Relaxed point defects in Ti6Fe7Al16 (Fm-3m)

Each is one defect in a periodic cell, named by the atoms that it adds and removes. Nearby atoms may have rearranged, and its site needn't be the most stable one. Unless it was free, the lattice is the bulk crystal's, which may come from another functional.

One Ti vacancy (Al32Fe14Ti11, net moment 2.7 μB), relaxed in r2SCAN:
57
Lattice="0 5.9522 5.9522 0 5.9522 -5.9522 -11.7589 0 0" pbc="T T T"
Ti 0 5.825 -3.417
Fe -8.898 5.989 -3.184
Fe -2.861 5.989 -3.184
Fe -5.879 2.987 -2.97
Fe 0 8.99 -2.905
Ti -5.879 5.982 -2.63
Al -7.768 4.157 -1.968
Al -3.991 4.157 -1.968
Al -7.763 7.786 -1.952
Al -3.996 7.786 -1.952
Al -9.857 9.974 -1.814
Al -1.902 9.974 -1.814
Al -10.127 1.897 -1.584
Al -1.632 1.897 -1.584
Al -10.34 7.339 -1.486
Al -1.418 7.339 -1.486
Al -7.281 1.563 -1.377
Al -4.478 1.563 -1.377
Al -10.353 4.536 -1.404
Al -1.406 4.536 -1.404
Al -7.232 10.374 -1.378
Al -4.527 10.374 -1.378
Fe -5.879 0.023 0
Fe -8.721 3.155 0
Fe -3.038 3.155 0
Ti -5.879 3.793 0
Ti -8.276 5.943 0
Ti -3.483 5.943 0
Fe 0 6.012 0
Ti -5.879 8.106 0
Fe -8.778 8.792 0
Fe -2.981 8.792 0
Ti 0 9.273 0
Ti -9.069 11.852 0
Ti -2.69 11.852 0
Al -7.281 1.563 1.377
Al -4.478 1.563 1.377
Al -10.353 4.536 1.404
Al -1.406 4.536 1.404
Al -7.232 10.374 1.378
Al -4.527 10.374 1.378
Al -10.34 7.339 1.486
Al -1.418 7.339 1.486
Al -10.127 1.897 1.584
Al -1.632 1.897 1.584
Al -9.857 9.974 1.814
Al -1.902 9.974 1.814
Al -7.768 4.157 1.968
Al -3.991 4.157 1.968
Al -7.763 7.786 1.952
Al -3.996 7.786 1.952
Ti -5.879 5.982 2.63
Fe 0 8.99 2.905
Fe -5.879 2.987 2.97
Fe -8.898 5.989 3.184
Fe -2.861 5.989 3.184
Ti 0 5.825 3.417

One Fe vacancy (Al32Fe13Ti12, net moment 7.7 μB), relaxed in r2SCAN:
57
Lattice="0 5.9522 5.9522 0 5.9522 -5.9522 -11.7589 0 0" pbc="T T T"
Al -7.268 4.553 -4.553
Al -4.491 4.553 -4.553
Al -9.874 4.05 -4.05
Al -1.885 4.05 -4.05
Ti 0 5.952 -3.494
Fe -5.879 2.976 -2.976
Fe 0 2.976 -2.976
Fe -8.794 5.952 -3.002
Fe -2.965 5.952 -3.002
Ti -5.879 5.952 -2.397
Al -9.874 1.902 -1.902
Al -1.885 1.902 -1.902
Al -7.77 4.049 -1.903
Al -3.989 4.049 -1.903
Al -7.77 7.855 -1.903
Al -3.989 7.855 -1.903
Al -7.268 1.399 -1.399
Al -4.491 1.399 -1.399
Al -10.34 4.546 -1.406
Al -1.419 4.546 -1.406
Al -10.34 7.358 -1.406
Al -1.419 7.358 -1.406
Ti -9.452 0 0
Ti -2.307 0 0
Ti 0 2.459 0
Fe -8.794 2.951 0
Fe -2.965 2.951 0
Ti -5.879 3.556 0
Ti -8.184 5.952 0
Ti -3.575 5.952 0
Fe 0 5.952 0
Ti -5.879 8.349 0
Fe -8.794 8.954 0
Fe -2.965 8.954 0
Ti 0 9.446 0
Al -7.268 1.399 1.399
Al -4.491 1.399 1.399
Al -10.34 4.546 1.406
Al -1.419 4.546 1.406
Al -10.34 7.358 1.406
Al -1.419 7.358 1.406
Al -9.874 1.902 1.902
Al -1.885 1.902 1.902
Al -7.77 4.049 1.903
Al -3.989 4.049 1.903
Al -7.77 7.855 1.903
Al -3.989 7.855 1.903
Ti -5.879 5.952 2.397
Fe -5.879 2.976 2.976
Fe 0 2.976 2.976
Fe -8.794 5.952 3.002
Fe -2.965 5.952 3.002
Ti 0 5.952 3.494
Al -9.874 4.05 4.05
Al -1.885 4.05 4.05
Al -7.268 4.553 4.553
Al -4.491 4.553 4.553

One Al vacancy (Al31Fe14Ti12, net moment 5.8 μB), relaxed in r2SCAN:
57
Lattice="0 5.9522 5.9522 0 5.9522 -5.9522 -11.7589 0 0" pbc="T T T"
Al -7.33 4.556 -4.542
Al -1.901 4.075 -4.039
Ti -11.748 5.974 -3.481
Fe -8.987 6.054 -3.113
Fe -0.027 2.984 -2.968
Fe -2.975 5.957 -2.967
Fe -5.926 3.008 -2.944
Ti -5.893 5.948 -2.453
Al -1.901 1.913 -1.877
Al -7.825 4.091 -1.861
Al -4.01 4.054 -1.898
Al -7.787 7.844 -1.887
Al -4.02 7.852 -1.893
Al -7.33 1.41 -1.396
Al -10.384 4.552 -1.4
Al -1.439 4.553 -1.399
Al -10.367 7.377 -1.395
Al -1.43 7.351 -1.415
Fe -5.908 0.004 0.004
Ti -11.748 2.471 0.022
Fe -2.975 2.986 0.005
Ti -5.893 3.499 -0.004
Ti -8.252 5.973 0.021
Ti -3.566 5.952 0
Fe -0.022 5.954 0.002
Ti -5.911 8.419 -0.002
Fe -8.841 8.928 -0.002
Fe -2.938 8.94 -0.006
Ti -0.061 9.443 0.019
Ti -9.477 0.079 0.079
Fe -8.987 2.84 0.102
Al -7.31 1.424 1.424
Al -4.49 1.402 1.402
Al -1.43 4.537 1.399
Al -10.367 4.558 1.425
Al -10.377 7.356 1.404
Al -1.444 7.361 1.409
Al -4.489 10.498 1.403
Al -1.91 1.869 1.869
Al -7.787 4.065 1.892
Al -4.02 4.059 1.9
Al -4.036 7.848 1.896
Al -7.795 7.861 1.909
Al -9.917 9.99 1.882
Ti -5.911 5.951 2.467
Fe -11.639 2.796 2.796
Fe -5.912 2.98 2.98
Fe -8.841 5.95 2.976
Fe -2.938 5.946 2.988
Ti -0.061 5.971 3.491
Al -1.844 4.008 4.008
Al -9.917 7.834 4.038
Al -9.94 4.094 4.094
Al -4.483 4.543 4.543
Al -4.489 7.355 4.546
Al -7.333 4.553 4.553
Ti -2.325 5.901 5.901
